Relaxed crystal structures

CaZrV2O8 (I-4m2), relaxed in PBE0:
{"group": "I-4m2", "cell": {"a": 7.005, "c": 6.117}, "sites": [["Ca", "2a", 0, 0, 0], ["Zr", "2c", 0, 0.5, 0.25], ["V", "2b", 0, 0, 0.5], ["V", "2d", 0, 0.5, 0.75], ["O", "8i", 0.1955, 0, 0.664], ["O", "8i", 0.3232, 0, 0.0614]]}

Zr3SiO8 (I-42m), relaxed in PBE0:
{"group": "I-42m", "cell": {"a": 4.951, "c": 10.422}, "sites": [["Zr", "2a", 0, 0, 0], ["Zr", "4d", 0, 0.5, 0.25], ["Si", "2b", 0, 0, 0.5], ["O", "8i", 0.1895, 0.1895, 0.1613], ["O", "8i", 0.2014, 0.2014, 0.416]]}
